Relaxed structures: Fm-3m BaF2(110) on P42/mnm GeO2(110)

2 cells of BaF2(110) on 3 of GeO2(110), with [001] along [1-10]; the film is strained by +1.1% and −0.9% in the plane and −0.1% along its normal. The learned potential PET-MAD placed the film on the substrate, for up to three pairs of terminations. DFT then relaxed up to 6 Å on each side of the interface, with the rest of the substrate held and the rest of the film rigid, and the same atoms of each slab alone.

The interface (18 Ba, 36 F, 36 Ge and 72 O atoms), relaxed in r2SCAN+rVV10:
162
Lattice="0 6.2219 0 -8.6258 0 0 0 0 51.2" pbc="T T F"
O -5.753 0.003 6.649
O -2.878 0.003 6.649
O -0.003 0.003 6.649
O -7.189 1.957 7.747
O -4.314 1.957 7.747
O -1.438 1.957 7.747
O -7.19 4.259 7.738
O -4.315 4.259 7.738
O -1.44 4.259 7.738
Ge -7.191 6.22 7.724
Ge -4.315 6.22 7.724
Ge -1.44 6.22 7.724
Ge -5.752 3.109 8.034
Ge -2.877 3.109 8.034
Ge -0.002 3.109 8.034
O -5.75 6.217 9.089
O -2.875 6.217 9.089
O 0 6.217 9.089
O -5.751 3.111 9.831
O -2.876 3.111 9.831
O -0.001 3.111 9.831
O -7.189 1.223 11.015
O -4.313 1.223 11.015
O -1.438 1.223 11.015
O -7.188 4.997 11.019
O -4.313 4.997 11.019
O -1.438 4.997 11.019
Ge -5.751 6.221 10.961
Ge -2.876 6.221 10.961
Ge 0 6.221 10.961
Ge -7.188 3.11 11.07
Ge -4.313 3.11 11.07
Ge -1.438 3.11 11.07
O -5.751 3.111 12.227
O -2.875 3.111 12.227
O 0 3.111 12.227
O -5.751 0 12.917
O -2.875 0 12.917
O 0 0 12.917
Ge -7.188 0 14.127
Ge -4.313 0 14.127
Ge -1.438 0 14.127
O -7.188 1.901 14.127
O -4.313 1.901 14.127
O -1.438 1.901 14.127
Ge -5.751 3.111 14.127
Ge -2.875 3.111 14.127
Ge 0 3.111 14.127
O -7.188 4.321 14.127
O -4.313 4.321 14.127
O -1.438 4.321 14.127
O -5.751 0 15.338
O -2.875 0 15.338
O 0 0 15.338
O -5.751 3.111 16.028
O -2.875 3.111 16.028
O 0 3.111 16.028
Ge -5.751 0 17.238
Ge -2.875 0 17.238
Ge 0 0 17.238
O -7.188 1.21 17.238
O -4.313 1.21 17.238
O -1.438 1.21 17.238
Ge -7.188 3.111 17.238
Ge -4.313 3.111 17.238
Ge -1.438 3.111 17.238
O -7.188 5.012 17.238
O -4.313 5.012 17.238
O -1.438 5.012 17.238
O -5.751 3.111 18.448
O -2.875 3.111 18.448
O 0 3.111 18.448
O -5.751 0 19.139
O -2.875 0 19.139
O 0 0 19.139
Ge -7.163 0 20.342
Ge -4.336 0 20.35
Ge -1.439 -0.001 20.271
O -7.19 1.892 20.345
O -4.307 1.893 20.348
O -1.432 1.892 20.333
O -1.433 4.328 20.343
Ge -8.624 3.11 20.385
Ge -5.749 3.107 20.392
Ge -2.869 3.108 20.375
O -7.187 4.328 20.354
O -4.308 4.327 20.352
O -0.019 0.004 21.51
O -2.853 6.221 21.52
O -5.754 0.001 21.6
O -5.752 3.103 22.262
O -2.855 3.099 22.254
O -0.014 3.102 22.269
Ge -8.623 0.005 23.287
Ge -2.876 6.221 23.307
Ge -4.298 3.101 23.546
O -7.238 5.039 23.542
O -4.267 5.04 23.528
O -7.228 1.171 23.574
O -4.271 1.172 23.565
O -1.438 1.16 23.599
Ge -7.194 3.105 23.586
Ge -1.444 3.106 23.584
O -1.43 5.068 23.604
Ge -5.748 6.21 23.599
O -5.736 3.121 24.677
O -2.878 3.139 24.696
O -0.009 3.118 24.712
F -5.744 6.124 25.392
Ba -4.696 3.808 27.069
Ba -0.696 3.738 27.207
F -2.646 5.378 27.216
F -2.7 2.327 27.437
F -6.995 2.802 27.605
F -4.96 5.402 29.207
F -0.38 5.413 29.225
Ba -2.694 0.686 29.327
Ba -6.968 0.891 29.374
F -4.785 2.309 29.39
F -0.569 2.278 29.414
F -6.984 2.342 31.518
F -2.672 2.326 31.53
Ba -4.828 3.894 31.491
Ba -0.513 3.896 31.508
F -2.671 5.418 31.517
F -6.981 5.489 31.507
Ba -6.983 0.788 33.689
Ba -2.671 0.788 33.689
F -4.827 2.348 33.689
F -0.514 2.348 33.689
F -4.827 5.449 33.689
F -0.514 5.449 33.689
F -6.983 2.338 35.864
F -2.671 2.338 35.864
Ba -4.827 3.899 35.864
Ba -0.514 3.899 35.864
F -6.983 5.459 35.864
F -2.67 5.459 35.864
Ba -6.983 0.788 38.039
Ba -2.671 0.788 38.039
F -4.827 2.348 38.039
F -0.514 2.348 38.039
F -4.827 5.449 38.039
F -0.514 5.449 38.039
F -6.983 2.331 40.234
F -2.67 2.331 40.234
Ba -4.829 3.899 40.201
Ba -0.516 3.899 40.201
F -6.984 5.467 40.234
F -2.671 5.467 40.234
F -4.828 2.361 42.393
F -0.515 2.361 42.393
F -4.827 5.439 42.392
F -0.514 5.439 42.392
Ba -6.986 0.789 42.477
Ba -2.673 0.789 42.477
Ba -4.828 3.898 44.447
Ba -0.515 3.898 44.447
F -6.981 2.454 44.542
F -2.669 2.454 44.542
F -6.983 5.343 44.532
F -2.67 5.343 44.532

The strained slab of Fm-3m BaF2(110) alone (18 Ba and 36 F atoms), relaxed in r2SCAN+rVV10:
54
Lattice="0 6.2219 0 -8.6258 0 0 0 0 30.72" pbc="T T F"
F -6.979 2.432 6.702
F -2.667 2.434 6.704
F -6.98 5.34 6.705
F -2.667 5.338 6.707
Ba -4.825 3.886 6.779
Ba -0.511 3.886 6.778
Ba -6.981 0.776 8.759
Ba -2.668 0.776 8.758
F -4.823 2.349 8.835
F -0.511 2.35 8.835
F -4.824 5.425 8.836
F -0.511 5.425 8.836
F -6.98 2.321 10.995
F -2.667 2.321 10.995
Ba -4.824 3.887 11.027
Ba -0.512 3.888 11.027
F -6.98 5.455 10.996
F -2.667 5.455 10.995
Ba -6.98 0.777 13.187
Ba -2.667 0.777 13.187
F -4.824 2.337 13.187
F -0.511 2.337 13.187
F -4.824 5.438 13.187
F -0.511 5.438 13.187
F -6.98 2.327 15.362
F -2.667 2.327 15.362
Ba -4.824 3.888 15.362
Ba -0.511 3.888 15.362
F -6.98 5.448 15.362
F -2.667 5.448 15.362
Ba -6.98 0.777 17.537
Ba -2.667 0.777 17.537
F -4.824 2.337 17.537
F -0.511 2.337 17.537
F -4.824 5.438 17.537
F -0.511 5.438 17.537
F -6.979 2.32 19.732
F -2.667 2.32 19.732
Ba -4.826 3.888 19.699
Ba -0.513 3.888 19.699
F -6.981 5.456 19.732
F -2.668 5.456 19.732
F -4.825 2.35 21.89
F -0.512 2.35 21.89
F -4.824 5.428 21.889
F -0.511 5.428 21.889
Ba -6.983 0.778 21.974
Ba -2.67 0.778 21.974
Ba -4.825 3.888 23.945
Ba -0.512 3.888 23.945
F -6.978 2.443 24.04
F -2.666 2.443 24.04
F -6.98 5.332 24.029
F -2.667 5.332 24.029
